Relaxed surfaces of Ca5Pt3 (I4/mcm)

Miller indices refer to the conventional cell with roughly a = 11.5 Å, c = 5.7 Å. A slab's termination, or an adsorbate's site, needn't be the most stable one. Unless it was free, the lattice is the bulk crystal's, which may come from another functional.

A (101) slab (20 Ca and 12 Pt atoms), relaxed in r2SCAN with the first 14 atoms held:
32
Lattice="8.5982 0 0 1.0308 8.5362 0 0 0 24.6975" pbc="T T F"
Pt 9.227 5.812 10.529
Ca 3.026 3.952 10.822
Pt 1.546 1.371 11.029
Ca 6.361 5.639 11.029
Ca 7.404 0.211 11.237
Pt 5.845 2.814 11.529
Ca 3.026 7.093 11.909
Ca 8.665 3.271 12.788
Pt 5.845 7.549 13.168
Ca 3.256 1.616 13.461
Pt 0.515 0.457 13.668
Ca 5.33 4.725 13.668
Ca 8.665 6.412 13.876
Pt 2.464 4.552 14.168
Ca 2.028 5.059 7.702
Ca 6.915 6.866 7.82
Ca 5.103 3.321 8.078
Ca 2.031 8.409 8.508
Pt 6.719 0.898 8.596
Pt 2.435 2.416 8.612
Pt 4.28 6.23 9.132
Ca 8.312 3.143 9.434
Ca 4.216 0.538 10.092
Ca 6.443 1.29 14.606
Ca 3.379 7.221 15.264
Pt 7.41 4.134 15.565
Pt 3.941 0.93 16.101
Pt 9.256 7.948 16.085
Ca 1.062 1.955 16.189
Ca 6.588 7.043 16.62
Ca 4.776 3.498 16.877
Ca 1.064 5.305 16.995

A (112) slab (40 Ca and 24 Pt atoms), relaxed in r2SCAN with the first 28 atoms held:
64
Lattice="8.5982 0 0 0 16.1328 0 0 0 27.3423" pbc="T T F"
Ca 6.373 1.028 11.454
Ca 6.373 7.039 11.454
Pt 7.165 4.033 11.746
Ca 7.634 10.438 11.919
Ca 7.634 13.761 11.919
Ca 4.299 4.033 12.275
Ca 4.299 12.1 12.275
Ca 0.964 2.372 12.631
Ca 0.964 5.695 12.631
Pt 1.433 12.1 12.804
Ca 2.225 9.094 13.096
Ca 2.225 15.105 13.096
Pt 8.083 0 13.671
Pt 3.784 1.528 13.671
Pt 3.784 6.539 13.671
Pt 8.083 8.066 13.671
Ca 5.343 9.094 14.246
Ca 5.343 15.105 14.246
Pt 6.134 12.1 14.539
Ca 6.603 2.372 14.712
Ca 6.603 5.695 14.712
Ca 3.268 4.033 15.068
Ca 3.268 12.1 15.068
Ca 8.532 10.438 15.424
Ca 8.532 13.761 15.424
Pt 0.402 4.033 15.597
Ca 1.194 1.028 15.889
Ca 1.194 7.039 15.889
Ca 4.058 15.37 7.495
Pt 1.501 15.946 8.508
Ca 7.487 14.788 8.625
Pt 5.794 1.085 8.751
Ca 5.008 3.806 8.883
Ca 0.019 2.213 9.036
Ca 5.535 11.565 9.12
Ca 0.131 5.715 9.253
Ca 1.834 10.143 9.735
Pt 8.268 12.127 9.684
Ca 2.099 13.641 9.977
Pt 4.961 14.347 10.235
Ca 3.242 1.031 10.335
Pt 2.271 4.044 10.286
Ca 3.198 6.959 10.418
Pt 0.52 7.959 11.022
Pt 0.469 16.102 11.007
Pt 4.565 9.498 11.192
Pt 3.003 14.701 16.151
Pt 7.048 0.107 16.321
Pt 7.099 8.097 16.335
Ca 4.37 1.107 16.925
Ca 4.325 7.035 17.008
Pt 5.297 4.022 17.056
Pt 2.606 9.853 17.107
Ca 5.469 10.558 17.365
Ca 5.734 14.056 17.607
Pt 7.898 12.072 17.658
Ca 7.437 2.351 18.089
Ca 2.033 12.634 18.223
Ca 7.549 5.854 18.306
Ca 2.559 4.26 18.46
Pt 1.773 6.982 18.591
Ca 0.08 9.411 18.718
Pt 6.066 8.253 18.835
Ca 3.51 8.829 19.848
